Relaxed point defects in Ba2PdO3 (Immm)

Each is one defect in a periodic cell, named by the atoms that it adds and removes. Nearby atoms may have rearranged, and its site needn't be the most stable one. Unless it was free, the lattice is the bulk crystal's, which may come from another functional.

K in place of one Ba atom (Ba17KO27Pd9, charge -1), loosely relaxed in r2SCAN:
54
Lattice="5.7707 6.1524 6.6566 -5.7707 6.1524 6.6566 5.7707 -6.1524 6.6566" pbc="T T T"
O 0.003 0.019 1.997
O 1.975 -2.051 4.593
O 1.991 2.052 4.59
K 0.002 0.002 4.741
Ba 3.824 -0.006 4.734
Ba 0.007 4.044 4.711
Ba 3.851 4.11 4.703
Pd 1.945 -2.043 6.644
Pd 1.95 2.04 6.642
O -1.903 4.1 6.57
O 1.889 4.099 6.621
O 5.798 -0.004 6.744
O 5.754 4.101 6.667
Pd 1.926 6.152 6.655
O 2.066 -0.001 6.781
Ba 0.007 -0.004 8.538
Ba 3.893 -0.003 8.626
Ba -3.862 4.135 8.602
Ba -0.002 4.098 8.578
Ba 3.854 4.143 8.609
O 5.771 -2.108 8.699
O -1.919 2.082 8.694
O 1.928 2.07 8.707
O 5.773 2.085 8.711
O -1.924 6.135 8.712
O 1.921 6.155 8.714
O 0.005 4.126 11.243
O 3.79 8.207 11.237
O 3.855 0.011 11.265
O 7.685 -0.004 11.27
Ba 9.609 2.042 11.343
O 3.8 4.088 11.253
O 0.002 8.187 11.254
Ba 1.92 2.048 11.359
Ba 5.767 2.103 11.378
Ba 1.965 6.145 11.387
Ba 1.91 10.256 11.367
O -0.019 2.048 13.2
Pd 0.001 0 13.273
Pd 3.847 -0.003 13.308
O 3.86 2.047 13.328
O 7.651 2.051 13.269
Pd 0.005 4.096 13.298
Pd 3.834 4.108 13.3
Pd 0.002 8.202 13.305
Pd 3.83 8.194 13.291
O 3.748 6.152 13.434
Ba 9.63 2.011 15.243
Ba 5.768 2.052 15.245
Ba 1.907 2.016 15.257
Ba 1.913 6.148 15.291
O 3.852 4.081 15.366
O 7.701 4.076 15.369
O 5.777 6.136 17.859

K in place of one Ba atom (Ba17KO27Pd9, charge +1), loosely relaxed in r2SCAN:
54
Lattice="5.7707 6.1524 6.6566 -5.7707 6.1524 6.6566 5.7707 -6.1524 6.6566" pbc="T T T"
O 0.019 0.001 1.981
Ba 3.883 -4.117 4.716
Ba -3.852 4.128 4.676
Ba -0.067 4.145 4.705
Ba 3.921 4.199 4.706
O 1.843 1.163 5.082
O 1.882 0.211 6.274
Pd 1.937 -1.993 6.49
O -1.914 4.115 6.544
O 1.925 4.15 6.496
Pd -1.922 2.058 6.641
Pd 5.793 -2.067 6.682
Pd 5.738 2.059 6.657
O 5.87 -4.102 6.791
Pd 1.953 2.161 6.887
Ba 3.882 -4.089 8.634
O 1.912 -1.848 8.57
Ba 3.893 0.029 8.596
Ba 0 4.12 8.593
Ba 3.892 4.169 8.64
O 5.778 -2.032 8.738
O -1.888 2.087 8.709
O 5.746 2.074 8.711
O -1.905 6.136 8.693
O 1.921 6.168 8.711
O 1.964 2.194 8.853
O 3.91 0.007 11.24
O 7.768 4.006 11.162
O 7.686 0.054 11.275
O 0.045 4.042 11.279
O 3.74 4.024 11.289
Ba -1.707 6.013 11.276
K 5.499 5.996 11.285
O -0.054 8.221 11.257
O 3.8 8.244 11.254
Ba 1.932 2.034 11.419
Ba 5.759 2.098 11.385
Ba 1.981 6.165 11.388
Pd -0.008 0.011 13.274
Pd 3.87 0.004 13.31
Pd 7.695 0.046 13.317
Pd 3.807 4.099 13.327
O 0.021 6.149 13.269
O 0.009 10.264 13.263
O 3.839 2.044 13.444
O 7.742 2.146 13.447
O 3.717 6.159 13.422
Ba 5.701 6.18 15.191
Ba 1.918 10.255 15.228
Ba 1.934 1.984 15.277
Ba 5.793 2.111 15.261
Ba 1.899 6.182 15.283
O 3.84 4.12 15.405
O 5.731 6.149 17.853
